Relaxed structures from a DFT study of Ir(acac)(CO)2 adsorbed on Ir(111) precovered with 7.4 Si per nm²

They can include metastable forms and reference structures, such as a clean host or a free molecule. Learned potentials proposed many of the starting structures, and made any amorphous part.

A slab (C7H7Ir151O4Si12), relaxed in rev-vdW-DF2 with the first 100 atoms held:
181
Lattice="13.643 0 0 -6.8215 11.8152 0 0 0 30" pbc="T T F"
Ir 1.364 0.788 6
Ir 4.093 0.788 6
Ir 6.821 0.788 6
Ir 9.55 0.788 6
Ir 12.279 0.788 6
Ir 0 3.151 6
Ir 2.729 3.151 6
Ir 5.457 3.151 6
Ir 8.186 3.151 6
Ir 10.914 3.151 6
Ir -1.364 5.514 6
Ir 1.364 5.514 6
Ir 4.093 5.514 6
Ir 6.822 5.514 6
Ir 9.55 5.514 6
Ir -2.729 7.877 6
Ir 0 7.877 6
Ir 2.729 7.877 6
Ir 5.457 7.877 6
Ir 8.186 7.877 6
Ir -4.093 10.24 6
Ir -1.364 10.24 6
Ir 1.364 10.24 6
Ir 4.093 10.24 6
Ir 6.822 10.24 6
Ir 0 0 8.228
Ir 2.729 0 8.228
Ir 5.457 0 8.228
Ir 8.186 0 8.228
Ir 10.914 0 8.228
Ir -1.364 2.363 8.228
Ir 1.364 2.363 8.228
Ir 4.093 2.363 8.228
Ir 6.822 2.363 8.228
Ir 9.55 2.363 8.228
Ir -2.729 4.726 8.228
Ir 0 4.726 8.228
Ir 2.729 4.726 8.228
Ir 5.457 4.726 8.228
Ir 8.186 4.726 8.228
Ir -4.093 7.089 8.228
Ir -1.364 7.089 8.228
Ir 1.364 7.089 8.228
Ir 4.093 7.089 8.228
Ir 6.821 7.089 8.228
Ir -5.457 9.452 8.228
Ir -2.729 9.452 8.228
Ir 0 9.452 8.228
Ir 2.729 9.452 8.228
Ir 5.457 9.452 8.228
Ir 0 1.575 10.456
Ir 2.729 1.575 10.456
Ir 5.457 1.575 10.456
Ir 8.186 1.575 10.456
Ir 10.914 1.575 10.456
Ir -1.364 3.938 10.456
Ir 1.364 3.938 10.456
Ir 4.093 3.938 10.456
Ir 6.822 3.938 10.456
Ir 9.55 3.938 10.456
Ir -2.729 6.301 10.456
Ir 0 6.301 10.456
Ir 2.729 6.301 10.456
Ir 5.457 6.301 10.456
Ir 8.186 6.301 10.456
Ir -4.093 8.665 10.456
Ir -1.364 8.665 10.456
Ir 1.364 8.665 10.456
Ir 4.093 8.665 10.456
Ir 6.821 8.665 10.456
Ir -5.457 11.027 10.456
Ir -2.729 11.027 10.456
Ir 0 11.027 10.456
Ir 2.729 11.027 10.456
Ir 5.457 11.027 10.456
Ir 1.364 0.788 12.684
Ir 4.093 0.788 12.684
Ir 6.821 0.788 12.684
Ir 9.55 0.788 12.684
Ir 12.279 0.788 12.684
Ir 0 3.151 12.684
Ir 2.729 3.151 12.684
Ir 5.457 3.151 12.684
Ir 8.186 3.151 12.684
Ir 10.914 3.151 12.684
Ir -1.364 5.514 12.684
Ir 1.364 5.514 12.684
Ir 4.093 5.514 12.684
Ir 6.822 5.514 12.684
Ir 9.55 5.514 12.684
Ir -2.729 7.877 12.684
Ir 0 7.877 12.684
Ir 2.729 7.877 12.684
Ir 5.457 7.877 12.684
Ir 8.186 7.877 12.684
Ir -4.093 10.24 12.684
Ir -1.364 10.24 12.684
Ir 1.364 10.24 12.684
Ir 4.093 10.24 12.684
Ir 6.822 10.24 12.684
Ir 2.731 0.006 14.907
Ir 5.453 0 14.907
Ir 8.178 -0.001 14.913
Ir 1.377 2.36 14.889
Ir 4.085 2.361 14.904
Ir 6.831 2.35 14.896
Ir 9.551 2.362 14.899
Ir 12.265 2.355 14.912
Ir -2.726 4.727 14.908
Ir -0.006 4.725 14.884
Ir 2.73 4.721 14.906
Ir 5.463 4.726 14.892
Ir 8.18 4.724 14.902
Ir -1.359 7.092 14.899
Ir 1.371 7.089 14.904
Ir 4.089 7.082 14.885
Ir 6.821 7.086 14.899
Ir 9.547 7.088 14.881
Ir -5.454 9.451 14.903
Ir -2.725 9.451 14.877
Ir 0.006 9.467 14.922
Ir 2.72 9.456 14.904
Ir 5.464 9.462 14.874
Ir 4.089 11.813 14.9
Ir 6.813 11.809 14.907
Ir 2.689 1.567 17.145
Ir 8.195 1.624 17.144
Ir 10.886 1.56 17.131
Ir 1.327 3.932 17.118
Ir 6.81 3.931 17.128
Ir 0.041 6.281 17.138
Ir 2.733 6.332 17.148
Ir 5.438 6.304 17.133
Ir 1.329 8.622 17.136
Ir 4.14 8.635 17.111
Ir -4.066 8.651 17.113
Ir -1.373 8.678 17.142
Ir -2.778 10.991 17.104
Ir 5.433 11.006 17.107
Ir 0.029 1.592 17.193
Ir 5.475 1.622 17.16
Ir 9.553 3.925 17.191
Ir -1.337 3.953 17.181
Ir 4.127 3.992 17.185
Ir -2.748 6.327 17.154
Ir 8.209 6.331 17.155
Ir 6.79 8.675 17.153
Ir -5.439 11.042 17.225
Ir 2.781 11.017 17.211
Ir -0.026 10.979 17.256
Si 8.236 0.069 18.877
Si 4.006 2.399 18.92
Si 2.788 9.214 18.925
Si -1.542 11.764 18.896
Si 12.186 2.312 18.989
Si 8.073 4.733 18.983
Si -2.709 4.809 19.038
Si 2.577 4.798 18.962
Si -1.223 7.148 18.958
Si 6.715 7.072 19.003
Si -5.348 9.33 18.989
Si 6.681 11.733 18.993
H 9.97 2.396 20.818
C 8.235 0.225 20.89
Ir 4.881 1.301 20.901
O 6.85 2.2 20.982
C 3.288 0.399 21.101
C 7.979 1.669 21.111
H 0.588 9.068 21.135
H 2.465 11.792 21.102
O -4.522 11.659 21.304
C 9.132 2.511 21.53
H 8.849 3.566 21.604
C 0.51 11.119 21.655
C 0.97 9.722 21.943
H 2.061 9.618 21.959
O -0.608 11.471 22.065
C 4.426 2.672 22.23
H 9.502 2.144 22.503
O 4.019 3.485 22.93
H 0.52 9.38 22.884

A slab (C7H7Ir151O4Si12), relaxed in rev-vdW-DF2 with the first 100 atoms held:
181
Lattice="13.643 0 0 -6.8215 11.8152 0 0 0 30" pbc="T T F"
Ir 1.364 0.788 6
Ir 4.093 0.788 6
Ir 6.821 0.788 6
Ir 9.55 0.788 6
Ir 12.279 0.788 6
Ir 0 3.151 6
Ir 2.729 3.151 6
Ir 5.457 3.151 6
Ir 8.186 3.151 6
Ir 10.914 3.151 6
Ir -1.364 5.514 6
Ir 1.364 5.514 6
Ir 4.093 5.514 6
Ir 6.822 5.514 6
Ir 9.55 5.514 6
Ir -2.729 7.877 6
Ir 0 7.877 6
Ir 2.729 7.877 6
Ir 5.457 7.877 6
Ir 8.186 7.877 6
Ir -4.093 10.24 6
Ir -1.364 10.24 6
Ir 1.364 10.24 6
Ir 4.093 10.24 6
Ir 6.822 10.24 6
Ir 0 0 8.228
Ir 2.729 0 8.228
Ir 5.457 0 8.228
Ir 8.186 0 8.228
Ir 10.914 0 8.228
Ir -1.364 2.363 8.228
Ir 1.364 2.363 8.228
Ir 4.093 2.363 8.228
Ir 6.822 2.363 8.228
Ir 9.55 2.363 8.228
Ir -2.729 4.726 8.228
Ir 0 4.726 8.228
Ir 2.729 4.726 8.228
Ir 5.457 4.726 8.228
Ir 8.186 4.726 8.228
Ir -4.093 7.089 8.228
Ir -1.364 7.089 8.228
Ir 1.364 7.089 8.228
Ir 4.093 7.089 8.228
Ir 6.821 7.089 8.228
Ir -5.457 9.452 8.228
Ir -2.729 9.452 8.228
Ir 0 9.452 8.228
Ir 2.729 9.452 8.228
Ir 5.457 9.452 8.228
Ir 0 1.575 10.456
Ir 2.729 1.575 10.456
Ir 5.457 1.575 10.456
Ir 8.186 1.575 10.456
Ir 10.914 1.575 10.456
Ir -1.364 3.938 10.456
Ir 1.364 3.938 10.456
Ir 4.093 3.938 10.456
Ir 6.822 3.938 10.456
Ir 9.55 3.938 10.456
Ir -2.729 6.301 10.456
Ir 0 6.301 10.456
Ir 2.729 6.301 10.456
Ir 5.457 6.301 10.456
Ir 8.186 6.301 10.456
Ir -4.093 8.665 10.456
Ir -1.364 8.665 10.456
Ir 1.364 8.665 10.456
Ir 4.093 8.665 10.456
Ir 6.821 8.665 10.456
Ir -5.457 11.027 10.456
Ir -2.729 11.027 10.456
Ir 0 11.027 10.456
Ir 2.729 11.027 10.456
Ir 5.457 11.027 10.456
Ir 1.364 0.788 12.684
Ir 4.093 0.788 12.684
Ir 6.821 0.788 12.684
Ir 9.55 0.788 12.684
Ir 12.279 0.788 12.684
Ir 0 3.151 12.684
Ir 2.729 3.151 12.684
Ir 5.457 3.151 12.684
Ir 8.186 3.151 12.684
Ir 10.914 3.151 12.684
Ir -1.364 5.514 12.684
Ir 1.364 5.514 12.684
Ir 4.093 5.514 12.684
Ir 6.822 5.514 12.684
Ir 9.55 5.514 12.684
Ir -2.729 7.877 12.684
Ir 0 7.877 12.684
Ir 2.729 7.877 12.684
Ir 5.457 7.877 12.684
Ir 8.186 7.877 12.684
Ir -4.093 10.24 12.684
Ir -1.364 10.24 12.684
Ir 1.364 10.24 12.684
Ir 4.093 10.24 12.684
Ir 6.822 10.24 12.684
Ir 5.446 -0.001 14.909
Ir 8.181 0.012 14.903
Ir 1.371 2.361 14.88
Ir 4.077 2.359 14.91
Ir 6.821 2.356 14.885
Ir 9.559 2.376 14.905
Ir 12.267 2.362 14.914
Ir -2.723 4.724 14.905
Ir -0.013 4.723 14.904
Ir 2.726 4.721 14.906
Ir 5.458 4.737 14.904
Ir 8.18 4.723 14.894
Ir -1.352 7.091 14.886
Ir 1.373 7.091 14.897
Ir 4.097 7.083 14.9
Ir 6.823 7.086 14.903
Ir 9.541 7.084 14.909
Ir -5.457 9.454 14.902
Ir -2.729 9.456 14.876
Ir 0.008 9.455 14.892
Ir 2.726 9.45 14.9
Ir 5.463 9.463 14.885
Ir -4.101 11.811 14.91
Ir 4.097 11.814 14.89
Ir 6.821 11.804 14.923
Ir 2.693 1.564 17.122
Ir 8.188 1.593 17.135
Ir 10.883 1.55 17.122
Ir 1.328 3.929 17.126
Ir 6.754 3.891 17.099
Ir -2.725 6.349 17.129
Ir 0.058 6.286 17.133
Ir 2.726 6.34 17.137
Ir 5.41 6.288 17.148
Ir 1.332 8.641 17.131
Ir -4.043 8.655 17.098
Ir -1.358 8.709 17.127
Ir 4.111 8.657 17.146
Ir 6.782 8.684 17.15
Ir -2.742 11.005 17.134
Ir 5.424 11.011 17.118
Ir 0.028 1.601 17.174
Ir 5.462 1.589 17.189
Ir 9.562 3.905 17.21
Ir -1.327 3.954 17.245
Ir 4.109 3.95 17.208
Ir 8.216 6.316 17.161
Ir -0.006 11.002 17.175
Ir 2.749 11.049 17.181
Ir -5.43 11.05 17.315
Si 8.034 4.613 18.843
Si 6.748 7.077 18.916
Si -1.227 7.196 18.933
Si -5.321 9.271 18.923
Si 2.709 9.332 18.946
Si 13.473 -0.001 19.009
Si 8.208 0.102 19
Si 3.962 2.306 18.996
Si 12.158 2.275 19.006
Si 2.588 4.815 18.95
Si -2.755 4.889 18.967
Si -1.436 11.733 19.002
O 9.673 6.79 20.401
C 8.633 4.57 20.694
C 9.902 5.463 20.688
H 8.908 3.504 20.798
Ir 7.967 7.925 20.891
C 6.428 8.869 21.344
H 6.303 3.228 21.389
C 7.595 4.902 21.693
O 5.463 9.406 21.674
C -2.898 5.259 21.945
H -1.978 5.857 21.872
H 11.021 4.202 22.078
O 7.352 6.063 22.085
C -4.439 8.838 22.107
C 6.769 3.771 22.231
O -3.701 9.482 22.702
H 7.411 3.045 22.753
H 10.183 5.599 22.832
H 5.991 4.145 22.905

A slab (C7H7Ir151O4Si12), relaxed in rev-vdW-DF2 with the first 100 atoms held:
181
Lattice="13.643 0 0 -6.8215 11.8152 0 0 0 30" pbc="T T F"
Ir 1.364 0.788 6
Ir 4.093 0.788 6
Ir 6.821 0.788 6
Ir 9.55 0.788 6
Ir 12.279 0.788 6
Ir 0 3.151 6
Ir 2.729 3.151 6
Ir 5.457 3.151 6
Ir 8.186 3.151 6
Ir 10.914 3.151 6
Ir -1.364 5.514 6
Ir 1.364 5.514 6
Ir 4.093 5.514 6
Ir 6.822 5.514 6
Ir 9.55 5.514 6
Ir -2.729 7.877 6
Ir 0 7.877 6
Ir 2.729 7.877 6
Ir 5.457 7.877 6
Ir 8.186 7.877 6
Ir -4.093 10.24 6
Ir -1.364 10.24 6
Ir 1.364 10.24 6
Ir 4.093 10.24 6
Ir 6.822 10.24 6
Ir 0 0 8.228
Ir 2.729 0 8.228
Ir 5.457 0 8.228
Ir 8.186 0 8.228
Ir 10.914 0 8.228
Ir -1.364 2.363 8.228
Ir 1.364 2.363 8.228
Ir 4.093 2.363 8.228
Ir 6.822 2.363 8.228
Ir 9.55 2.363 8.228
Ir -2.729 4.726 8.228
Ir 0 4.726 8.228
Ir 2.729 4.726 8.228
Ir 5.457 4.726 8.228
Ir 8.186 4.726 8.228
Ir -4.093 7.089 8.228
Ir -1.364 7.089 8.228
Ir 1.364 7.089 8.228
Ir 4.093 7.089 8.228
Ir 6.821 7.089 8.228
Ir -5.457 9.452 8.228
Ir -2.729 9.452 8.228
Ir 0 9.452 8.228
Ir 2.729 9.452 8.228
Ir 5.457 9.452 8.228
Ir 0 1.575 10.456
Ir 2.729 1.575 10.456
Ir 5.457 1.575 10.456
Ir 8.186 1.575 10.456
Ir 10.914 1.575 10.456
Ir -1.364 3.938 10.456
Ir 1.364 3.938 10.456
Ir 4.093 3.938 10.456
Ir 6.822 3.938 10.456
Ir 9.55 3.938 10.456
Ir -2.729 6.301 10.456
Ir 0 6.301 10.456
Ir 2.729 6.301 10.456
Ir 5.457 6.301 10.456
Ir 8.186 6.301 10.456
Ir -4.093 8.665 10.456
Ir -1.364 8.665 10.456
Ir 1.364 8.665 10.456
Ir 4.093 8.665 10.456
Ir 6.821 8.665 10.456
Ir -5.457 11.027 10.456
Ir -2.729 11.027 10.456
Ir 0 11.027 10.456
Ir 2.729 11.027 10.456
Ir 5.457 11.027 10.456
Ir 1.364 0.788 12.684
Ir 4.093 0.788 12.684
Ir 6.821 0.788 12.684
Ir 9.55 0.788 12.684
Ir 12.279 0.788 12.684
Ir 0 3.151 12.684
Ir 2.729 3.151 12.684
Ir 5.457 3.151 12.684
Ir 8.186 3.151 12.684
Ir 10.914 3.151 12.684
Ir -1.364 5.514 12.684
Ir 1.364 5.514 12.684
Ir 4.093 5.514 12.684
Ir 6.822 5.514 12.684
Ir 9.55 5.514 12.684
Ir -2.729 7.877 12.684
Ir 0 7.877 12.684
Ir 2.729 7.877 12.684
Ir 5.457 7.877 12.684
Ir 8.186 7.877 12.684
Ir -4.093 10.24 12.684
Ir -1.364 10.24 12.684
Ir 1.364 10.24 12.684
Ir 4.093 10.24 12.684
Ir 6.822 10.24 12.684
Ir 5.446 0.001 14.912
Ir 8.179 0.008 14.903
Ir 10.917 -0.001 14.883
Ir 1.371 2.36 14.872
Ir 4.081 2.361 14.909
Ir 6.822 2.362 14.889
Ir 9.552 2.371 14.898
Ir 12.266 2.356 14.898
Ir -2.73 4.727 14.918
Ir -0.003 4.724 14.877
Ir 2.732 4.722 14.904
Ir 5.465 4.726 14.905
Ir 8.184 4.726 14.902
Ir -1.359 7.089 14.893
Ir 1.373 7.089 14.898
Ir 4.094 7.089 14.885
Ir 6.819 7.089 14.903
Ir 9.545 7.095 14.9
Ir -2.734 9.449 14.891
Ir 2.723 9.449 14.9
Ir 8.184 9.449 14.913
Ir 0.005 9.451 14.898
Ir 5.478 9.45 14.913
Ir -4.092 11.813 14.898
Ir 6.814 11.806 14.91
Ir 2.7 1.574 17.111
Ir 8.189 1.596 17.131
Ir 10.88 1.554 17.117
Ir 1.327 3.929 17.111
Ir 6.789 3.91 17.14
Ir 0.058 6.275 17.113
Ir 2.727 6.341 17.132
Ir 5.4 6.282 17.111
Ir 8.22 6.321 17.146
Ir -4.041 8.649 17.14
Ir 1.327 8.638 17.137
Ir -1.36 8.699 17.138
Ir 4.095 8.656 17.15
Ir -2.739 11.01 17.139
Ir 5.409 11.019 17.108
Ir 0.026 1.618 17.169
Ir 5.47 1.604 17.192
Ir 9.574 3.905 17.227
Ir -1.329 3.955 17.168
Ir 4.12 3.954 17.216
Ir -2.738 6.325 17.165
Ir -0.009 10.999 17.173
Ir 2.746 11.049 17.18
Ir -5.434 11.087 17.218
Ir 6.766 8.688 17.253
Si 8.114 4.686 18.91
Si 2.567 4.813 18.938
Si 6.673 7.003 18.9
Si -1.164 7.135 18.925
Si -5.347 9.454 18.883
Si 13.48 0.014 18.966
Si 8.203 0.104 18.996
Si 3.954 2.303 18.993
Si 12.148 2.321 18.985
Si 2.7 9.34 18.953
Si -1.425 11.762 18.998
Si -2.626 4.793 19.056
H -2.309 9.653 20.699
Ir 7.636 5.979 20.906
C -5.081 9.391 20.881
O 9.473 7.162 20.969
C 6.015 5.13 21.108
C -3.995 8.397 21.074
H -4.705 10.411 21.056
O 5.012 4.595 21.3
C -2.655 8.922 21.455
H 6.395 11.019 21.499
H -1.924 8.114 21.556
C 7.367 9.134 21.755
O 6.983 7.994 22.059
C 8.563 4.857 22.223
C 6.665 10.328 22.319
H -2.747 9.481 22.403
O 9.02 4.065 22.917
H 5.772 10.018 22.871
H 7.346 10.885 22.983

A slab (C7H7Ir151O4Si12), relaxed in rev-vdW-DF2 with the first 100 atoms held:
181
Lattice="13.643 0 0 -6.8215 11.8152 0 0 0 30" pbc="T T F"
Ir 1.364 0.788 6
Ir 4.093 0.788 6
Ir 6.821 0.788 6
Ir 9.55 0.788 6
Ir 12.279 0.788 6
Ir 0 3.151 6
Ir 2.729 3.151 6
Ir 5.457 3.151 6
Ir 8.186 3.151 6
Ir 10.914 3.151 6
Ir -1.364 5.514 6
Ir 1.364 5.514 6
Ir 4.093 5.514 6
Ir 6.822 5.514 6
Ir 9.55 5.514 6
Ir -2.729 7.877 6
Ir 0 7.877 6
Ir 2.729 7.877 6
Ir 5.457 7.877 6
Ir 8.186 7.877 6
Ir -4.093 10.24 6
Ir -1.364 10.24 6
Ir 1.364 10.24 6
Ir 4.093 10.24 6
Ir 6.822 10.24 6
Ir 0 0 8.228
Ir 2.729 0 8.228
Ir 5.457 0 8.228
Ir 8.186 0 8.228
Ir 10.914 0 8.228
Ir -1.364 2.363 8.228
Ir 1.364 2.363 8.228
Ir 4.093 2.363 8.228
Ir 6.822 2.363 8.228
Ir 9.55 2.363 8.228
Ir -2.729 4.726 8.228
Ir 0 4.726 8.228
Ir 2.729 4.726 8.228
Ir 5.457 4.726 8.228
Ir 8.186 4.726 8.228
Ir -4.093 7.089 8.228
Ir -1.364 7.089 8.228
Ir 1.364 7.089 8.228
Ir 4.093 7.089 8.228
Ir 6.821 7.089 8.228
Ir -5.457 9.452 8.228
Ir -2.729 9.452 8.228
Ir 0 9.452 8.228
Ir 2.729 9.452 8.228
Ir 5.457 9.452 8.228
Ir 0 1.575 10.456
Ir 2.729 1.575 10.456
Ir 5.457 1.575 10.456
Ir 8.186 1.575 10.456
Ir 10.914 1.575 10.456
Ir -1.364 3.938 10.456
Ir 1.364 3.938 10.456
Ir 4.093 3.938 10.456
Ir 6.822 3.938 10.456
Ir 9.55 3.938 10.456
Ir -2.729 6.301 10.456
Ir 0 6.301 10.456
Ir 2.729 6.301 10.456
Ir 5.457 6.301 10.456
Ir 8.186 6.301 10.456
Ir -4.093 8.665 10.456
Ir -1.364 8.665 10.456
Ir 1.364 8.665 10.456
Ir 4.093 8.665 10.456
Ir 6.821 8.665 10.456
Ir -5.457 11.027 10.456
Ir -2.729 11.027 10.456
Ir 0 11.027 10.456
Ir 2.729 11.027 10.456
Ir 5.457 11.027 10.456
Ir 1.364 0.788 12.684
Ir 4.093 0.788 12.684
Ir 6.821 0.788 12.684
Ir 9.55 0.788 12.684
Ir 12.279 0.788 12.684
Ir 0 3.151 12.684
Ir 2.729 3.151 12.684
Ir 5.457 3.151 12.684
Ir 8.186 3.151 12.684
Ir 10.914 3.151 12.684
Ir -1.364 5.514 12.684
Ir 1.364 5.514 12.684
Ir 4.093 5.514 12.684
Ir 6.822 5.514 12.684
Ir 9.55 5.514 12.684
Ir -2.729 7.877 12.684
Ir 0 7.877 12.684
Ir 2.729 7.877 12.684
Ir 5.457 7.877 12.684
Ir 8.186 7.877 12.684
Ir -4.093 10.24 12.684
Ir -1.364 10.24 12.684
Ir 1.364 10.24 12.684
Ir 4.093 10.24 12.684
Ir 6.822 10.24 12.684
Ir 2.739 0.007 14.88
Ir 5.45 0.005 14.902
Ir 8.184 0.008 14.9
Ir 10.919 0.007 14.9
Ir 13.631 -0.001 14.907
Ir 1.359 2.358 14.902
Ir 4.081 2.359 14.908
Ir 6.82 2.363 14.894
Ir 9.561 2.362 14.899
Ir 12.273 2.36 14.919
Ir -2.724 4.725 14.907
Ir -0.017 4.716 14.918
Ir 2.724 4.72 14.906
Ir 5.469 4.725 14.899
Ir 8.184 4.726 14.9
Ir -1.356 7.086 14.893
Ir 1.37 7.089 14.896
Ir 4.089 7.089 14.883
Ir 6.824 7.084 14.905
Ir 9.543 7.087 14.898
Ir 8.187 9.446 14.895
Ir -2.727 9.451 14.88
Ir 0.007 9.451 14.886
Ir 2.72 9.455 14.902
Ir 5.459 9.462 14.886
Ir 10.865 1.542 17.145
Ir 2.715 1.559 17.119
Ir 8.184 1.599 17.127
Ir 1.343 3.931 17.14
Ir 0.061 6.29 17.134
Ir 2.734 6.34 17.132
Ir 5.422 6.297 17.118
Ir -2.743 6.364 17.149
Ir 1.327 8.638 17.13
Ir 4.113 8.648 17.134
Ir -4.066 8.665 17.122
Ir -1.362 8.707 17.127
Ir -5.409 11.03 17.138
Ir -2.738 11.007 17.12
Ir -0.017 10.996 17.148
Ir 5.422 10.998 17.111
Ir 5.472 1.599 17.2
Ir 6.79 3.918 17.15
Ir 9.528 3.907 17.154
Ir -1.329 3.974 17.244
Ir 4.128 3.955 17.188
Ir 8.205 6.333 17.192
Ir 6.783 8.673 17.175
Ir 2.745 11.037 17.202
Ir 0.065 1.56 17.255
Si 12.215 2.305 18.882
Si 2.652 4.816 18.941
Si -2.768 4.858 18.928
Si -1.187 7.201 18.939
Si 2.714 9.289 18.944
Si 8.132 0.1 18.971
Si 3.971 2.327 18.997
Si 8.099 4.686 18.953
Si 6.665 7.055 18.999
Si -5.344 9.391 18.985
Si 6.797 11.575 18.972
Si -1.44 11.729 19
H 0.701 3.997 20.697
H 4.227 11.447 20.76
C 12.088 2.201 20.881
Ir 9.53 4.565 20.941
H 12.82 1.398 21.065
C 10.718 1.707 21.137
O 9.693 2.425 21.059
C 9.618 6.4 21.112
O -3.941 7.533 21.297
C 10.563 0.274 21.517
H 9.508 0.003 21.62
C -1.128 3.439 21.616
C 0.344 3.684 21.701
H 0.904 2.772 21.954
O -1.937 4.234 22.111
C 8.117 4.376 22.285
H 0.559 4.489 22.411
H 11.1 0.099 22.465
O 7.206 4.384 22.982
